Relaxed crystal structures

MgGa2Se2S2 (R-3m), relaxed in HSE06+D3:
{"group": "R-3m", "cell": {"a": 3.773, "c": 36.894}, "sites": [["Mg", "3a", 0, 0, 0], ["Ga", "6c", 0, 0, 0.2391], ["Se", "6c", 0, 0, 0.1243], ["S", "6c", 0, 0, 0.298]]}

Th3N4 (R-3m), relaxed in HSE06+D3:
{"group": "R-3m", "cell": {"a": 3.834, "c": 26.846}, "sites": [["Th", "3a", 0, 0, 0], ["Th", "6c", 0, 0, 0.2223], ["N", "6c", 0, 0, 0.1322], ["N", "6c", 0, 0, 0.3772]]}

K4BeP2 (R-3m), relaxed in HSE06+D3:
{"group": "R-3m", "cell": {"a": 5.428, "c": 24.625}, "sites": [["K", "6c", 0, 0, 0.2089], ["K", "6c", 0, 0, 0.3756], ["Be", "3a", 0, 0, 0], ["P", "6c", 0, 0, 0.0798]]}

Li4SrP2 (R-3m), relaxed in HSE06+D3:
{"group": "R-3m", "cell": {"a": 4.163, "c": 22.767}, "sites": [["Li", "6c", 0, 0, 0.1374], ["Li", "6c", 0, 0, 0.4325], ["Sr", "3a", 0, 0, 0], ["P", "6c", 0, 0, 0.2451]]}

K4ZnP2 (R-3m), relaxed in HSE06+D3:
{"group": "R-3m", "cell": {"a": 5.506, "c": 25.69}, "sites": [["K", "6c", 0, 0, 0.2087], ["K", "6c", 0, 0, 0.3863], ["Zn", "3a", 0, 0, 0], ["P", "6c", 0, 0, 0.0854]]}

K4HgP2 (R-3m), relaxed in HSE06+D3:
{"group": "R-3m", "cell": {"a": 5.523, "c": 26.618}, "sites": [["K", "6c", 0, 0, 0.2074], ["K", "6c", 0, 0, 0.3917], ["Hg", "3a", 0, 0, 0], ["P", "6c", 0, 0, 0.0892]]}
